Relaxed structures: CdTe/Zn0.375Cd0.625Te on CdTe(001)

Each layer is strained to the substrate's lattice, and an alloy is one quasirandom cell.

Bulk Zn0.375Cd0.625Te, strained in its (001) plane (Zn0.375Cd0.625Te), relaxed in r2SCAN+rVV10:
{"group": "Pm", "cell": {"a": 9.232, "b": 9.232, "c": 12.284, "beta": 90.0}, "sites": [["Cd", "1a", 0.0037, 0, 0.0679], ["Cd", "1a", 0.4943, 0, 0.5578], ["Cd", "1a", 0.4964, 0, 0.0675], ["Cd", "1b", 0.497, 0.5, 0.0673], ["Cd", "2c", 0.2456, 0.2547, 0.8067], ["Cd", "2c", 0.754, 0.2543, 0.3161], ["Cd", "2c", 0.7551, 0.2547, 0.8084], ["Te", "1a", 0.2372, 0, 0.4289], ["Te", "1a", 0.25, 0, 0.9325], ["Te", "1a", 0.7502, 0, 0.9378], ["Te", "1a", 0.761, 0, 0.4421], ["Te", "1b", 0.2378, 0.5, 0.9429], ["Te", "1b", 0.2498, 0.5, 0.438], ["Te", "1b", 0.7495, 0.5, 0.4512], ["Te", "1b", 0.7631, 0.5, 0.9482], ["Te", "2c", 0.001, 0.25, 0.6696], ["Te", "2c", 0.0119, 0.262, 0.1906], ["Te", "2c", 0.4882, 0.25, 0.2001], ["Te", "2c", 0.4997, 0.2625, 0.6796], ["Zn", "1a", 0.0036, 0, 0.5564], ["Zn", "1b", 0.0037, 0.5, 0.557], ["Zn", "1b", 0.0044, 0.5, 0.0683], ["Zn", "1b", 0.4957, 0.5, 0.558], ["Zn", "2c", 0.246, 0.2539, 0.3179]]}

A superlattice of the two layers (39 Cd, 48 Te and 9 Zn atoms), relaxed in r2SCAN:
96
Lattice="9.232 0 0 0 9.232 0 0 0 38.0101" pbc="T T T"
Cd 4.616 4.551 0.818
Cd 0 0.056 0.879
Cd 4.616 0.055 0.857
Cd 0 4.549 0.868
Te 2.314 0.021 2.495
Te 6.918 0.021 2.495
Te 2.321 4.585 2.477
Te 6.911 4.585 2.477
Cd 2.312 2.308 4.143
Cd 6.92 2.308 4.143
Cd 2.312 6.914 4.088
Cd 6.92 6.914 4.088
Te 0 6.92 5.724
Te 4.616 6.921 5.732
Te 0 2.308 5.763
Te 4.616 2.307 5.771
Cd 0 4.625 7.377
Cd 4.616 4.625 7.381
Cd 0 9.22 7.375
Cd 4.616 9.22 7.38
Te 2.307 4.617 9.009
Te 6.924 4.617 9.009
Te 2.308 9.231 9.013
Te 6.924 9.231 9.013
Cd 2.312 2.311 10.646
Cd 6.92 2.311 10.646
Cd 2.311 6.922 10.641
Cd 6.92 6.922 10.641
Te 0 2.314 12.276
Te 4.616 2.321 12.292
Te 0 6.921 12.261
Te 4.616 6.914 12.276
Cd 0 4.626 13.905
Cd 4.616 4.627 13.942
Cd 0 9.226 13.89
Cd 4.616 9.226 13.898
Te 2.304 9.212 15.522
Te 6.928 9.212 15.522
Te 2.289 4.642 15.564
Te 6.943 4.642 15.564
Cd 2.278 2.294 17.135
Cd 6.954 2.294 17.135
Cd 2.277 6.945 17.218
Cd 6.955 6.945 17.218
Te 4.616 2.313 18.709
Te 0 2.21 18.801
Te 4.616 6.922 18.82
Te 0 7.04 18.915
Cd 4.616 0.047 20.381
Zn 0 0.062 20.365
Cd 0 4.58 20.366
Cd 4.616 4.572 20.389
Te 2.19 0.119 21.879
Te 7.042 0.119 21.879
Te 2.303 4.503 22.008
Te 6.929 4.503 22.008
Cd 2.263 6.966 23.421
Cd 6.969 6.966 23.421
Zn 2.268 2.273 23.458
Zn 6.964 2.273 23.458
Te 4.616 2.189 24.817
Te 0 2.305 24.938
Te 4.616 7.025 24.969
Te 0 6.923 25.089
Zn 0 0.033 26.399
Zn 4.616 0.03 26.378
Zn 0 4.58 26.41
Cd 4.616 4.563 26.401
Te 2.31 0.009 27.774
Te 6.923 0.009 27.774
Te 2.194 4.615 27.901
Te 7.039 4.615 27.901
Cd 2.261 2.264 29.459
Cd 6.971 2.264 29.459
Cd 2.262 6.976 29.481
Cd 6.97 6.976 29.481
Te 4.616 2.305 30.997
Te 0 2.184 31.138
Te 4.616 6.927 31.062
Te 0 7.051 31.201
Cd 0 4.589 32.645
Cd 4.616 4.583 32.648
Zn 0 0.035 32.695
Cd 4.616 0.032 32.661
Te 2.213 0.102 34.188
Te 7.019 0.102 34.188
Te 2.307 4.508 34.27
Te 6.925 4.508 34.27
Zn 2.288 2.281 35.729
Zn 6.944 2.281 35.729
Cd 2.289 6.946 35.721
Cd 6.943 6.946 35.721
Te 4.616 2.282 37.112
Te 0 2.298 37.158
Te 4.616 6.933 37.308
Te 0 6.923 37.354
